Relaxed point defects in ZnCN2 (P4122)

Each is one defect in a periodic cell, named by the atoms that it adds and removes. Nearby atoms may have rearranged, and its site needn't be the most stable one. Unless it was free, the lattice is the bulk crystal's, which may come from another functional.

Zn in place of one N atom (C32N63Zn33, charge +2, atomic moments summing to 0.6 μB), loosely relaxed in r2SCAN:
128
Lattice="6.6619 6.6619 0 -6.6619 6.6619 0 0 0 18.2619" pbc="T T T"
C 3.401 7.985 0.073
N 0.362 4.6 1.148
N 0.372 7.813 1.134
N 0.34 11.046 1.142
N 3.666 4.626 1.156
N -3.059 4.687 1.168
N -3.128 7.98 1.175
N 3.743 7.995 1.283
Zn -0.898 1.153 1.747
Zn 0.33 6.21 2.307
Zn 3.533 6.167 2.332
Zn -2.947 6.339 2.275
Zn 0.221 9.349 2.302
Zn -3.057 9.617 2.276
Zn 3.493 9.768 2.342
Zn 0.322 3.134 2.444
Zn 0.516 12.212 2.62
N 5.441 6.418 3.216
N 1.994 3.027 3.439
N -1.492 3.078 3.417
N -1.319 6.328 3.389
N 1.967 6.275 3.441
N -1.404 9.634 3.383
N 1.837 9.665 3.417
N -4.59 6.238 3.457
C 5.397 6.744 4.438
C -1.412 3.388 4.612
C 2.009 3.381 4.619
C -4.62 6.666 4.616
C -1.308 6.688 4.565
C 2.003 6.681 4.603
C -1.363 10.005 4.557
C 1.918 10.007 4.6
N 5.354 7.028 5.608
N -1.292 7.05 5.734
N -1.321 10.397 5.714
N -1.323 3.709 5.784
N 2.024 3.739 5.786
N -4.623 7.09 5.757
N 2.032 7.082 5.755
N 1.997 10.376 5.76
Zn 0.383 0.455 6.872
Zn -2.995 3.744 6.89
Zn 3.706 3.745 6.875
Zn 0.364 3.792 6.884
Zn -2.918 7.074 6.879
Zn 0.367 7.11 6.877
Zn 3.705 7.076 6.857
Zn 0.329 10.426 6.876
N 0.319 2.094 7.943
N 3.72 5.419 7.934
N -2.965 8.738 7.949
N 3.704 8.719 7.949
N 0.307 12.107 7.921
N -2.993 5.405 7.961
N 0.358 5.442 7.969
N 0.346 8.767 7.958
C -0.01 2.083 9.127
C -3.326 5.392 9.144
C 0.014 5.427 9.149
C 3.368 5.409 9.112
C -3.313 8.726 9.127
C 3.357 8.715 9.129
C 0.016 8.753 9.141
C -0.002 12.092 9.112
N -0.339 2.084 10.306
N -3.659 5.383 10.322
N -0.329 5.418 10.324
N 3.019 5.398 10.285
N -3.66 8.719 10.301
N -0.313 8.746 10.32
N 3.013 8.719 10.304
N -0.312 12.078 10.295
Zn -0.349 0.427 11.398
Zn -3.66 3.727 11.416
Zn 3.008 3.741 11.378
Zn -0.336 3.761 11.41
Zn -3.666 7.07 11.4
Zn -0.342 7.094 11.421
Zn 2.974 7.061 11.397
Zn -0.319 10.426 11.407
N -1.988 3.707 12.531
N 1.351 3.728 12.494
N 1.334 7.046 12.527
N 4.654 7.047 12.516
N -5.332 7.061 12.506
N -2.002 7.055 12.52
N -1.988 10.4 12.499
N 1.346 10.383 12.533
C -1.971 3.313 13.688
C 1.377 3.339 13.652
C -5.318 6.669 13.663
C -1.989 6.653 13.677
C 1.347 6.668 13.691
C 4.661 6.685 13.681
C -1.967 10.003 13.658
C 1.372 9.984 13.689
N 1.401 2.945 14.818
N -1.983 6.249 14.837
N -5.3 6.273 14.829
N -1.949 9.611 14.823
N -1.956 2.916 14.854
N 1.354 6.29 14.861
N 4.66 6.32 14.86
N 1.396 9.587 14.854
Zn -0.316 12.681 15.788
Zn -0.263 2.944 15.858
Zn -0.332 6.189 15.92
Zn -3.645 6.292 15.93
Zn 2.993 6.285 15.946
Zn -0.298 9.486 15.899
Zn -3.61 9.618 15.924
Zn 3.046 9.63 15.947
N -0.192 1.257 17.006
N -3.644 4.634 17.049
N 3.034 4.633 17.048
N -0.291 7.863 17.038
N -3.622 7.965 17.034
N -0.312 11.178 17.049
N -0.3 4.537 17.051
N 3.095 7.97 17.166
C -0.286 0.841 18.105
C 0.026 4.564 18.229
C 3.345 4.636 18.229
C -3.351 4.661 18.236
C 0.031 7.845 18.215
C -3.371 7.974 18.231
C 0.009 11.14 18.226
